Relaxed crystal structures

Nb2SiTe4 (P21/c), relaxed in rev-vdW-DF2:
{"group": "P2_1/c", "cell": {"a": 7.483, "b": 7.901, "c": 6.377, "beta": 106.29}, "sites": [["Si", "2c", 0, 0, 0.5], ["Nb", "4e", 0.0005, 0.1618, 0.8954], ["Te", "4e", 0.2649, 0.1107, 0.3087], ["Te", "4e", 0.7366, 0.1111, 0.1348]]}

SnNb2Te4 (P21/c), relaxed in r2SCAN+rVV10:
{"group": "P2_1/c", "cell": {"a": 7.493, "b": 8.137, "c": 6.748, "beta": 107.78}, "sites": [["Sn", "2c", 0, 0, 0.5], ["Nb", "4e", 0.0013, 0.1545, 0.8921], ["Te", "4e", 0.2662, 0.1219, 0.2909], ["Te", "4e", 0.7369, 0.1234, 0.1112]]}

WRe2Te4 (P-1), relaxed in r2SCAN+rVV10:
{"group": "P-1", "cell": {"a": 7.05, "b": 7.105, "c": 7.104, "alpha": 93.98, "beta": 93.93, "gamma": 94.72}, "sites": [["W", "2i", 0.2495, 0.4137, 0.5424], ["Re", "2i", 0.5417, 0.2498, 0.41], ["Re", "2i", 0.4137, 0.5486, 0.2504], ["Te", "2i", 0.3753, 0.1136, 0.7262], ["Te", "2i", 0.728, 0.3788, 0.1148], ["Te", "2i", 0.1225, 0.7373, 0.3762], ["Te", "2i", 0.2051, 0.2087, 0.2001]]}

OsW2Te4 (P-1), relaxed in r2SCAN+rVV10:
{"group": "P-1", "cell": {"a": 7.184, "b": 7.057, "c": 7.058, "alpha": 94.5, "beta": 94.53, "gamma": 93.44}, "sites": [["Os", "2i", 0.2477, 0.4091, 0.5476], ["W", "2i", 0.5484, 0.2481, 0.4162], ["W", "2i", 0.4114, 0.5371, 0.2467], ["Te", "2i", 0.3781, 0.1225, 0.7382], ["Te", "2i", 0.7343, 0.3737, 0.1209], ["Te", "2i", 0.1102, 0.7172, 0.3781], ["Te", "2i", 0.2061, 0.1974, 0.212]]}

GeSb2Te4 (R-3m), relaxed in rev-vdW-DF2:
{"group": "R-3m", "cell": {"a": 4.292, "c": 40.889}, "sites": [["Ge", "3a", 0, 0, 0], ["Sb", "6c", 0, 0, 0.4239], ["Te", "6c", 0, 0, 0.1327], ["Te", "6c", 0, 0, 0.2921]]}

OsW2Te4 (P1), relaxed in r2SCAN+rVV10:
{"group": "P1", "cell": {"a": 7.114, "b": 7.125, "c": 7.064, "alpha": 93.7, "beta": 94.78, "gamma": 93.38}, "sites": [["Os", "1a", 0.247, 0.41, 0.547], ["Os", "1a", 0.5531, 0.248, 0.4173], ["W", "1a", 0.4165, 0.546, 0.2512], ["W", "1a", 0.7501, 0.5918, 0.4615], ["W", "1a", 0.456, 0.7499, 0.5883], ["W", "1a", 0.5915, 0.4594, 0.754], ["Te", "1a", 0.3878, 0.1216, 0.7263], ["Te", "1a", 0.7401, 0.3746, 0.1255], ["Te", "1a", 0.1161, 0.7222, 0.3809], ["Te", "1a", 0.2155, 0.204, 0.2157], ["Te", "1a", 0.6229, 0.889, 0.2635], ["Te", "1a", 0.2653, 0.6241, 0.8807], ["Te", "1a", 0.8908, 0.2637, 0.6306], ["Te", "1a", 0.7977, 0.7974, 0.8051]]}

OsW2Te4 (C2/m), relaxed in r2SCAN+rVV10:
{"group": "I2/m", "cell": {"a": 6.454, "b": 3.513, "c": 13.557, "beta": 94.02}, "sites": [["Os", "2a", 0, 0, 0], ["W", "4i", 0.916, 0, 0.2619], ["Te", "4i", 0.3414, 0, 0.3593], ["Te", "4i", 0.3397, 0, 0.9049]]}
